Relaxed structures: amorphous Ge37As22S25Se16

A learned potential made each cell by melting and quenching, and DFT then relaxed it at 0 K.

A cell of the glass, with its volume free (22 As, 37 Ge, 25 S and 16 Se atoms), relaxed in r2SCAN+rVV10:
100
Lattice="13.7891 0 0 0 13.7891 0 0 0 13.7891" pbc="T T T"
Ge 13.677 11.098 0.029
Ge 11.192 13.731 0.062
Se 0.854 8.966 0.16
Ge 13.587 0.508 0.285
Ge 6.837 11.215 0.345
Se 13.571 5.27 0.46
S 1.362 12.724 0.556
S 3.107 6.287 0.688
S 8.786 10.416 1.098
As 8.784 2.394 1.232
Ge 6.875 5.614 1.224
S 6.52 7.839 1.187
S 11.127 7.791 1.17
S 2.31 2.909 1.475
Ge 4.534 2.971 1.53
As 9.191 4.845 1.728
S 12.233 11.174 1.766
As 12.85 2.14 2.048
Se 5.182 11.041 1.989
As 10.645 0.993 2.225
Se 5.262 1.019 2.617
Ge 12.127 9.051 2.675
Se 5.363 4.771 2.841
Ge 5.74 8.937 3.014
As 0.67 5.755 3.234
Ge 7.466 1.807 3.264
S 3.554 8.653 3.649
As 0.317 1.385 4.015
As 12.222 5.007 4.05
As 0.184 8.114 4.073
S 8.024 13.613 4.167
S 10.763 9.886 4.299
Se 1.417 11.769 4.325
Ge 12.954 12.821 4.396
S 8.692 6.951 4.736
Se 2.209 4.874 4.972
As 7.41 3.542 5.085
Ge 7.076 8.466 5.14
As 4.676 12.021 5.063
As 2.711 13.517 5.273
Ge 12.819 2.967 5.352
S 10.868 1.805 5.485
Ge 10.501 8.056 5.553
As 12.593 6.818 5.676
Ge 6.464 13.614 5.81
Ge 3.882 8.631 5.851
As 5.62 2.222 6.087
S 5.512 7.134 6.109
Ge 9.318 2.925 6.648
S 4.406 10.608 6.848
S 9.86 12.624 6.833
Se 13.181 11.514 6.943
Ge 1.9 5.764 7.106
Ge 7.712 9.816 7.124
Se 1.971 8.153 7.222
Ge 7.728 12.236 7.401
As 2.486 2.172 7.466
Ge 0.127 2.842 7.588
Ge 9.935 9.019 7.725
Se 10.544 4.657 7.791
As 2.635 13.564 7.815
Ge 11.073 11.215 8.1
Se 3.962 5.17 8.221
Ge 6.593 2.689 8.288
S 6.963 4.929 8.305
S 8.583 1.684 8.422
S 0.226 4.995 8.392
Ge 0.351 13.05 8.557
As 12.429 1.119 8.673
As 6.776 8.602 9.044
Ge 8.861 5.328 9.407
Ge 3.276 3.203 9.607
Se 6.988 12.683 9.617
Ge 3.922 7.214 9.711
As 9.043 7.792 9.722
S 5.266 2.078 9.967
As 10.91 12.605 10.12
S 0.896 11.771 10.335
Ge 7.328 10.5 10.502
Ge 12.42 1.901 10.99
S 12.037 4.125 11.044
S 1.992 6.658 11.022
Ge 1.446 4.36 11.137
Se 11.586 9.34 11.241
Ge 9.673 10.843 11.291
Ge 12.754 11.47 11.444
S 5.464 6.566 11.537
As 8.594 4.066 11.625
S 10.549 1.218 12.075
S 0.503 1.469 12.136
Se 5.823 10.147 12.28
Ge 6.439 4.875 12.648
Ge 3.45 7.723 12.738
Se 5.253 2.84 13.059
As 9.875 5.539 13.218
Ge 12.657 7.554 13.155
As 11.774 3.928 13.301
Se 7.571 13.348 13.404
Ge 9.56 11.952 13.456
Ge 2.12 4.474 13.59

A cell of the glass, with its volume free (22 As, 37 Ge, 25 S and 16 Se atoms), relaxed in r2SCAN+rVV10:
100
Lattice="13.6185 0 0 0 13.6185 0 0 0 13.6185" pbc="T T T"
As 0.623 5.456 0.099
Se 4.742 2.527 0.286
As 6.346 5.956 0.292
S 10.623 9.926 0.34
Se 0.652 11.382 0.634
Se 6.915 12.956 0.784
Ge 3.274 0.688 0.869
Ge 4.73 9.419 0.871
As 0.941 1.511 0.955
As 6.927 8.223 0.969
Ge 1.045 8.952 1.208
As 12.966 7.202 1.333
As 11.831 3.435 1.462
Ge 9.921 5.088 1.488
As 4.305 5.444 1.648
As 7.55 4.462 1.886
S 11.512 13.13 2.155
Ge 0.107 13.18 2.241
Ge 11.024 1.607 2.905
S 3.685 0.123 2.957
Se 8.692 1.581 3.122
As 10.047 6.854 3.22
Ge 3.845 9.229 3.157
S 1.621 9.323 3.317
Ge 5.62 1.471 3.37
Ge 6.588 7.685 3.363
Se 8.44 10.63 3.487
Ge 12.732 3.961 3.713
As 4.324 6.876 3.653
S 12.118 9.984 3.722
S 1.272 4.407 3.78
As 7.94 5.774 3.968
S 0.98 12.738 4.278
As 4.966 10.97 4.414
S 4.517 3.108 4.676
Ge 11.383 5.626 4.84
Se 12.311 1.889 4.869
Ge 10.268 10.43 4.905
As 6.885 9.528 5.011
Ge 13.001 11.452 5.138
S 6.69 13.432 5.115
Ge 1.585 6.126 5.294
Ge 8.751 0.96 5.497
Se 12.985 7.067 5.712
S 11.063 12.3 5.912
Se 9.961 4.399 6.398
S 9.944 8.903 6.514
Ge 3.595 10.99 6.63
Ge 5.353 3.614 6.661
As 6.16 5.925 6.743
As 2.57 1.476 6.977
Se 0.326 10.117 6.956
S 4.105 6.739 7.239
Ge 6.111 0.229 7.265
S 7.155 2.326 7.255
Ge 2.144 5.056 7.808
Ge 11.718 9.403 7.867
S 5.34 10.129 7.929
As 3.887 13.219 7.995
Ge 11.135 2.832 8.165
S 13.431 3.515 8.198
S 7.645 12.554 8.321
As 3.704 3.149 8.425
Ge 9.689 6.074 8.404
Se 12.9 13.387 8.507
Ge 0.814 1.557 8.709
Se 12.521 7.38 8.84
Ge 4.63 8.268 8.841
Ge 1.083 11.725 8.897
Ge 7.217 5.791 9
As 10.998 10.904 9.667
Se 2.501 8.516 9.809
S 10.223 4.297 9.851
Ge 8.349 2.638 10.13
S 6.331 7.58 10.083
Ge 2.097 6.118 10.157
S 6.629 4.13 10.375
Se 9.45 9.241 10.412
Ge 7.085 12.613 10.489
As 13.238 10.474 10.767
S 5.863 0.808 10.872
Se 1.74 1.597 10.937
Ge 12.654 7.965 11.146
S 5.866 10.878 11.239
As 13.604 5.714 11.368
S 9.102 12.599 11.498
S 3.659 5.398 11.618
Se 11.614 1.858 11.779
Ge 0.005 0.722 12.327
Ge 8.663 10.312 12.581
As 12.599 12.043 12.606
S 8.385 2.462 12.784
Se 9.862 6.145 12.937
S 3.458 12.762 12.873
Ge 6.501 1.233 12.985
As 2.785 8.802 13.086
Ge 9.928 0.65 13.195
Ge 11.354 7.979 13.241
Ge 5.286 11.559 13.341
Ge 2.892 6.388 13.489

A cell of the glass, with its volume free (22 As, 37 Ge, 25 S and 16 Se atoms), relaxed in r2SCAN+rVV10:
100
Lattice="13.7576 0 0 0 13.7576 0 0 0 13.7576" pbc="T T T"
Ge 9.402 6.789 0.009
S 8.747 9.345 0.015
Ge 11.069 4.531 0.132
Ge 1.882 2.967 0.447
S 2.048 5.162 0.801
Ge 6.465 9.715 0.773
As 5.541 5.989 1.22
As 7.304 12.055 1.335
S 11.955 10.061 1.694
Ge 13.75 8.646 1.786
Se 12.372 3.615 1.986
S 9.572 1.203 2.078
Ge 11.969 1.195 2.148
As 6.172 3.773 2.078
As 1.852 10.224 2.055
Ge 8.876 3.753 2.175
S 3.568 8.773 2.206
S 9.196 6.539 2.371
Se 1.541 2.007 2.615
S 3.642 12.95 2.848
As 3.859 1.437 2.932
S 13.457 6.731 2.936
Ge 7.073 7.018 2.875
S 7.289 9.287 3.17
Ge 5.776 12.352 3.184
As 11.861 10.638 3.921
S 3.305 5.124 3.962
Se 9.684 11.717 4.111
Ge 5.446 4.583 4.258
Se 6.829 0.36 4.424
Ge 9.655 1.192 4.4
S 8.635 3.399 4.521
Ge 3.571 9.033 4.522
Se 1.664 10.498 4.465
As 11.185 8.337 4.589
Ge 5.76 10.323 4.604
S 12.103 2.262 4.912
S 6.555 6.395 5.028
Ge 0.159 6.423 5.185
Ge 2.647 6.821 5.312
Ge 3.744 1.606 5.43
Ge 11.979 4.527 5.611
Ge 9.371 5.366 5.65
S 5.505 3.069 6.058
As 12.979 8.461 6.294
As 9.468 8.471 6.362
Ge 9.225 10.917 6.36
S 2.079 2.624 6.561
As 12.152 12.851 6.747
Se 4.047 13.356 6.657
As 6.458 13.432 6.738
As 6.784 10.981 6.788
Ge 11.61 1.528 7.014
S 9.394 1.372 7.297
Se 3.296 10.282 7.359
Ge 3.771 3.755 7.535
Ge 3.269 6.116 7.584
S 8.547 4.958 7.738
Se 0.517 12.588 7.76
Se 12.267 3.704 8.008
As 11.233 7.903 8
As 10.355 12.076 8.272
S 5.052 6.981 8.612
Ge 1.712 8.859 8.595
Se 1.382 5.538 8.964
Ge 11.571 10.105 9.127
Ge 10.183 4.631 9.325
Ge 4.727 10.116 9.332
Ge 0.21 10.776 9.318
Se 4.837 2.847 9.443
Ge 9.576 2.112 9.458
S 11.389 0.849 10.131
As 1.044 1.761 10.29
Se 4.126 12.627 10.331
Se 7.554 1.101 10.373
Se 8.058 7.666 10.361
S 7.669 11.161 10.638
Ge 4.277 7.08 10.727
S 2.982 8.988 10.706
Ge 3.068 2.944 11.057
Ge 2.486 5.394 11.097
Ge 1.879 13.378 11.178
S 11.13 9.73 11.311
S 0.4 11.729 11.385
Ge 8.941 9.547 11.534
Ge 7.99 13.049 11.823
As 12.677 4.584 11.942
As 6.293 7.799 12.031
Ge 10.83 0.977 12.27
Ge 0.119 2.547 12.485
As 4.48 12.037 12.705
Se 9.581 2.889 12.778
Ge 0.798 5.883 12.845
S 9.925 12.812 12.9
As 7.067 5.728 13.094
As 3.923 2.025 13.217
Se 0.197 8.156 13.175
S 12.738 0.79 13.419
As 2.702 13.618 13.467
As 6.267 13.558 13.481

A cell of the glass, with its volume free (22 As, 37 Ge, 25 S and 16 Se atoms), relaxed in r2SCAN+rVV10:
100
Lattice="13.7184 0 0 0 13.7184 0 0 0 13.7184" pbc="T T T"
As 8.282 1.814 0.04
As 11.167 4.781 0.112
Se 3.681 1.72 0.165
Ge 4.191 13.13 0.177
S 2.914 7.449 0.492
Ge 0.834 6.749 0.664
Ge 7.139 10.898 0.739
As 12.175 2.651 0.791
Ge 7.351 4.841 0.831
Ge 10.684 12.504 1.032
Ge 0.808 13.326 1.026
As 12.899 11.491 1.122
Se 6.288 13.058 1.278
S 0.817 4.676 1.445
Ge 3.804 5.487 1.4
As 9.439 10.377 1.413
S 5.605 9.416 1.488
S 2.662 12.073 1.455
Ge 9.984 2.011 1.714
Se 8.455 6.917 1.764
Se 13.244 7.982 2.302
As 6.817 3.171 2.56
S 10.385 0.08 2.837
Ge 6.654 8.106 2.93
Ge 0.88 0.849 3.272
As 1.129 9.498 3.281
S 4.898 6.742 3.39
Se 3.097 1.718 3.474
Ge 13.068 11.202 3.547
Ge 13.598 5.184 3.584
As 9.059 3.222 3.66
Ge 9.25 5.676 3.741
Ge 9.279 10.578 3.841
Se 12.989 2.537 4.089
Ge 5.935 4.817 4.197
Se 7.612 12.44 4.464
S 1.994 5.387 4.661
Se 10.833 7.058 4.714
S 4.169 11.053 4.73
S 11.284 10.603 4.857
Se 0.491 12.829 4.89
As 7.82 8.885 4.954
Ge 2.807 3.413 5.107
S 7.615 5.771 5.302
S 1.214 8.848 5.464
Ge 6.259 10.708 5.513
As 7.652 0.884 5.68
S 4.835 3.89 5.9
As 10.034 1.135 6.103
Ge 3.112 9.778 6.238
Ge 13.474 2.792 6.514
Ge 10.658 5.367 6.709
S 4.418 8.015 6.692
S 1.884 2.306 6.843
Se 13.076 5.057 7.028
Ge 11.46 13.095 7.327
S 7.298 3.129 7.768
Ge 9.98 2.917 7.869
Se 6.467 10.992 7.853
S 2.587 11.068 7.992
Ge 7.003 0.795 8.096
Se 4.576 0.611 8.261
Se 12.475 1.564 8.286
As 7.461 6.986 8.283
Ge 5.7 8.734 8.403
As 1.122 7.599 8.523
Ge 10.862 7.077 8.574
S 9.111 8.521 8.636
As 12.698 8.786 8.667
S 3.74 4.293 9.211
S 10.069 12.513 9.242
Ge 2.355 9.489 9.598
Ge 1.369 4.159 9.805
Ge 4.175 2.178 9.98
Ge 7.394 3.668 9.977
Ge 8.221 0.067 10.321
Se 9.424 2.31 10.321
As 7.098 6.047 10.537
S 1.478 6.491 10.52
As 4.533 8.77 10.535
As 0.147 12.348 10.483
Se 10.342 6.241 10.788
Ge 5.745 11.216 10.838
Ge 4.574 5.964 11.066
Ge 12.892 8.962 11.083
Ge 11.432 12.078 11.085
S 6.015 2.418 11.256
As 12.133 4.833 11.547
As 1.127 10.378 11.579
Ge 2.456 1.746 11.834
S 4.025 12.461 11.795
Se 10.885 9.889 11.87
S 1.71 3.821 12.108
Ge 13.49 6.792 12.101
Ge 0.479 0.262 12.338
As 12.074 1.554 12.302
S 7.438 10.598 12.295
As 10.21 13.659 12.602
As 8.927 4.004 12.93
S 5.588 5.755 13.55

A cell of the glass, with its volume free (22 As, 37 Ge, 25 S and 16 Se atoms), relaxed in r2SCAN+rVV10:
100
Lattice="13.6705 0 0 0 13.6705 0 0 0 13.6705" pbc="T T T"
Se 3.207 12.158 0.123
As 12.332 2.723 0.599
S 9.611 9.471 0.699
Ge 4.874 5.185 0.813
S 6.062 7.093 0.859
S 6.811 11.501 0.914
Ge 2.509 6.146 1.021
S 1.14 4.428 1.593
S 12.231 0.71 1.713
Ge 13.44 8.838 1.691
S 12.931 11.035 1.651
Se 5.783 1.332 1.938
Ge 9.253 2.704 2.168
As 11.371 4.242 2.344
As 2.106 8.218 2.337
Ge 5.256 3.541 2.656
As 2.327 0.998 3.076
Se 7.599 4.547 3.096
As 12.175 7.634 3.448
Se 9.209 11.836 3.378
Ge 13.487 1.254 3.519
Ge 1.158 4.576 3.831
As 8.692 8.082 3.787
S 6.495 8.649 3.949
Ge 13.26 11.342 3.85
Ge 0.856 7.051 4.142
S 1.814 10.97 4.059
Se 5.326 12.365 4.137
Ge 3.245 3.092 4.203
As 12.652 3.447 4.301
S 9.015 1.553 4.372
Ge 3 12.816 4.593
Ge 9.703 10.019 4.864
Ge 10.223 13.375 4.872
As 12.12 9.476 5.019
As 12.696 13.313 5.219
Ge 6.092 10.4 5.368
Ge 7.81 4.722 5.505
S 4.243 6.152 5.528
Ge 9.071 6.827 5.985
S 4.363 2.6 6.128
As 1.283 8.254 6.264
Ge 8.927 2.692 6.375
Ge 5.539 4.518 6.381
As 11.446 6.047 6.515
S 4.304 9.638 6.516
S 2.676 13.187 6.777
Ge 8.086 10.235 6.878
As 8.819 12.875 6.873
Ge 2.631 6.399 7.118
As 11.214 2.491 7.163
Se 1.205 4.437 7.251
Ge 12.89 7.802 7.549
As 7.416 1.189 7.63
Se 7.956 7.961 7.721
Ge 3.656 11.388 7.729
S 11.949 9.794 8.039
S 6.393 4.62 8.423
Ge 11.248 4.561 8.498
Se 10.445 12.596 8.625
S 5.357 12.417 8.757
As 0.286 0.462 8.953
S 3.628 6.849 9.024
Se 2.042 10.318 9.078
Ge 10.58 1.313 9.186
Ge 7.057 10.99 9.17
Ge 4.269 4.64 9.461
As 2.377 1.717 9.557
As 1.575 4.019 9.581
S 13.514 7.388 9.699
As 8.239 1.517 9.912
Se 9.349 4.839 9.963
Ge 12.892 3.677 10.143
Ge 12.291 9.22 10.165
Ge 1.03 12.119 10.285
Ge 8.469 12.736 10.28
As 12.429 1.304 10.774
S 10.26 8.563 10.853
S 7.411 7.506 11.053
Ge 6.708 9.672 11.233
Se 12.995 11.026 11.52
As 2.925 12.957 11.587
Se 4.466 9.149 11.802
S 5.976 0.408 11.88
As 1.82 1.439 11.981
S 12.63 4.94 11.975
As 4.199 5.229 12.026
Ge 10.432 4.643 12.083
S 9.489 12.285 12.192
Ge 5.617 7.163 12.31
Se 2.158 6.507 12.352
Ge 5.441 11.92 12.772
Se 10.184 2.455 13.024
Se 6.792 3.895 13.032
Ge 10.563 8.013 12.999
Ge 8.17 10.634 13.057
Ge 5.509 1.965 13.309
S 3.273 2.476 13.322
Se 12.917 7.801 13.305
S 9.548 6.072 13.54

A cell of the glass, with its volume free (22 As, 37 Ge, 25 S and 16 Se atoms), relaxed in r2SCAN+rVV10:
100
Lattice="13.6579 0 0 0 13.6579 0 0 0 13.6579" pbc="T T T"
S 2.074 3.112 0.109
Se 9.207 5.613 0.129
S 0.321 13.557 0.258
S 0.145 9.917 0.414
Ge 11.41 4.847 0.616
Ge 7.218 0.698 0.676
Ge 9.067 9.78 0.92
As 7.212 8.208 1.035
S 9.469 1.388 1.056
Ge 7.755 4.092 1.385
As 3.265 10.347 1.358
As 5.522 5.141 1.559
Ge 5.562 9.714 2.034
As 4.447 3.138 2.483
Ge 13.15 10.53 2.483
S 1.355 5.671 2.638
Se 11.4 12.151 2.64
S 11.345 4.761 2.839
As 3.143 12.332 2.837
Se 13.618 1.924 2.962
S 12.091 8.629 3.043
Se 6.269 1.531 3.088
Ge 10.296 10.024 3.102
As 8.094 7.538 3.239
S 4.398 8.131 3.27
Ge 8.56 2.566 3.353
Ge 13.445 4.205 3.457
Ge 5.936 6.502 3.535
As 6.706 11.238 3.589
Ge 1.338 11.216 4.004
Ge 1.768 1.153 4.455
Ge 2.196 5.585 4.735
Ge 4.41 11.157 4.743
As 3.938 3.754 4.855
As 7.322 9.266 4.914
S 0.577 12.876 5.382
As 9.556 10.177 5.45
Ge 7.413 3.684 5.623
As 5.578 5.394 5.67
As 0.097 4.816 5.798
As 3.223 7.587 5.894
As 1.719 9.582 5.969
S 4.592 13.217 6.038
S 11.203 1.427 6.16
As 10.293 7.973 6.33
Ge 0.972 2.621 6.424
As 12.82 8.354 6.41
Ge 11.991 12.625 6.512
S 9.389 4.38 6.809
S 6.338 2.448 7.305
Se 8.11 12.807 7.407
S 2.844 2.951 7.716
S 5.226 10.11 7.743
Ge 5.853 12.308 7.704
Ge 12.817 1.767 7.805
Ge 9.823 2.288 7.926
S 7.428 7.138 7.873
As 3.014 10.583 7.879
Ge 2.907 13.382 7.876
As 2.335 6.63 7.998
As 13.489 6.686 8.187
Ge 5.28 6.448 8.445
As 12.621 9.911 8.369
S 12.95 13.331 8.492
Ge 8.818 5.654 8.704
Ge 10.463 8.752 8.667
Ge 5.88 4.041 8.946
Ge 7.743 1.076 8.964
Se 11.596 3.109 9.33
Ge 2.412 8.678 9.352
Se 4.805 13.402 9.48
S 9.028 10.104 9.752
Ge 2.552 3.064 9.917
Se 10.544 6.666 9.941
As 0.053 8.455 10.036
S 7.886 4.159 10.088
Se 1.405 1.107 10.589
Se 1.212 4.907 10.633
S 4.669 3.101 10.65
Se 5.683 6.839 11.064
Se 12.054 11.72 11.111
Ge 4.016 8.564 11.274
S 9.182 0.493 11.361
S 1.979 11.382 11.44
Ge 10.038 10.452 11.731
Se 5.426 10.419 11.826
Ge 9.231 2.547 12.394
Ge 3.996 5.665 12.606
Ge 0.342 4.162 12.738
Ge 0.158 11.654 12.724
Ge 1.97 1.053 12.903
Ge 3.679 11.571 12.945
S 2.953 7.715 13.043
Se 10.559 8.594 13.083
Se 4.182 0.248 13.247
S 12.131 2.985 13.157
As 8.513 11.7 13.171
Ge 10.521 13.299 13.237
S 6.884 2.814 13.292
Se 13.192 6.251 13.523
